Relaxed structures: In0.25Ga0.75Sb/Al0.3125Ga0.6875Sb on In0.125Al0.875Sb(001)

Each layer is strained to the substrate's lattice, and an alloy is one quasirandom cell.

Bulk Al0.3125Ga0.6875Sb, strained in its (001) plane (5 Al, 11 Ga and 16 Sb atoms), relaxed in r2SCAN+rVV10:
32
Lattice="8.7823 0 0 0 8.7823 0 0 0 12.1102" pbc="T T T"
Ga 4.391 4.396 0.756
Al 8.781 4.396 0.755
Al 4.393 8.778 0.759
Al 8.781 8.778 0.757
Sb 2.196 -0.001 2.286
Sb 2.204 4.392 2.279
Sb 6.578 4.402 2.275
Sb 6.587 8.771 2.282
Ga 2.198 2.198 3.798
Al 6.584 2.197 3.795
Ga 2.199 6.585 3.797
Ga 6.584 6.584 3.797
Sb 0.008 2.198 5.309
Sb 4.383 2.196 5.313
Sb 4.393 6.586 5.303
Sb 8.781 6.585 5.3
Ga 0.001 4.396 6.811
Ga 4.39 4.395 6.811
Ga 0.001 8.778 6.811
Ga 4.39 8.778 6.811
Sb 2.196 4.402 8.314
Sb 6.586 4.392 8.318
Sb 2.198 8.771 8.317
Sb 6.585 8.781 8.321
Al 2.197 2.199 9.828
Ga 6.584 2.198 9.828
Ga 2.198 6.584 9.827
Ga 6.585 6.584 9.828
Sb 8.774 2.196 11.346
Sb 0.002 6.587 11.336
Sb 4.39 6.579 11.342
Sb 4.399 2.204 11.352

A superlattice of the two layers (9 Al, 32 Ga, 7 In and 48 Sb atoms), relaxed in r2SCAN:
96
Lattice="8.7823 0 0 0 8.7823 0 0 0 36.8218" pbc="T T T"
Ga 4.442 0.002 0.776
In 8.743 0.005 0.769
Ga 4.427 4.387 0.779
Ga 8.739 4.39 0.764
Sb 2.187 4.394 2.194
Sb 2.29 -0.001 2.273
Sb 6.504 0.011 2.443
Sb 6.585 4.379 2.362
In 2.204 2.219 3.928
Ga 6.567 2.213 3.947
In 2.203 6.565 3.93
Ga 6.567 6.568 3.898
Sb 8.694 2.195 5.534
Sb 4.494 6.574 5.519
Sb 8.67 6.586 5.497
Sb 4.47 2.208 5.557
Ga 4.435 4.408 7.026
Ga 8.727 4.408 7.022
Ga 4.437 8.764 7.027
Ga 8.729 8.764 7.024
Sb 2.202 4.473 8.451
Sb 2.192 8.694 8.472
Sb 6.584 0 8.597
Sb 6.569 4.392 8.576
In 2.213 2.205 10.084
Ga 6.568 2.21 10.08
Ga 2.214 6.569 10.067
Ga 6.573 6.574 10.077
Sb 8.772 6.509 11.546
Sb 8.676 2.28 11.635
Sb 4.41 6.586 11.619
Sb 4.497 2.191 11.707
Ga 4.441 4.411 13.169
Ga 8.718 4.418 13.167
Ga 4.461 8.758 13.178
In 8.73 8.76 13.197
Sb 2.188 4.393 14.568
Sb 2.302 0.001 14.669
Sb 6.578 4.417 14.777
Sb 6.495 8.762 14.877
In 2.214 2.229 16.317
Ga 6.557 2.224 16.324
In 2.214 6.556 16.315
Ga 6.557 6.561 16.362
Sb 8.689 2.199 17.904
Sb 8.7 6.585 17.915
Sb 4.476 2.23 17.957
Sb 4.464 6.555 17.969
Al 4.423 0.002 19.44
Al 8.749 0.002 19.424
Al 8.751 4.392 19.429
Ga 4.425 4.391 19.489
Sb 2.192 0.005 20.922
Sb 2.193 4.388 20.934
Sb 6.595 4.397 21.003
Sb 6.59 8.776 20.989
Ga 2.195 6.589 22.443
Ga 2.195 2.194 22.452
Al 6.589 2.193 22.5
Ga 6.589 6.589 22.494
Sb 0.02 2.196 23.986
Sb 4.372 2.195 23.983
Sb 0.011 6.588 23.973
Sb 4.382 6.588 23.97
Ga 0.009 4.397 25.481
Ga 4.384 4.397 25.48
Ga 0.01 8.778 25.481
Ga 4.384 8.778 25.48
Sb 2.196 4.402 26.987
Sb 6.589 4.392 26.98
Sb 2.197 8.773 26.985
Sb 6.589 8.781 26.977
Al 2.194 2.195 28.491
Ga 6.589 2.194 28.486
Ga 2.196 6.588 28.485
Ga 6.59 6.588 28.486
Sb 4.398 2.191 29.996
Sb 8.778 2.192 30.009
Sb 0.008 6.59 29.997
Sb 4.387 6.591 29.986
Al 0.008 4.396 31.518
Ga 4.387 4.397 31.472
Al 0.008 8.776 31.532
Al 4.387 8.777 31.528
Sb 2.232 4.393 33.021
Sb 6.557 4.401 32.983
Sb 6.586 8.767 33.035
Sb 2.201 8.781 33.073
Al 6.568 2.214 34.508
Ga 6.566 6.561 34.519
Ga 2.227 2.218 34.563
Ga 2.224 6.564 34.569
Sb 8.77 2.289 35.992
Sb 8.76 6.499 35.998
Sb 4.416 2.197 36.086
Sb 4.424 6.583 36.089
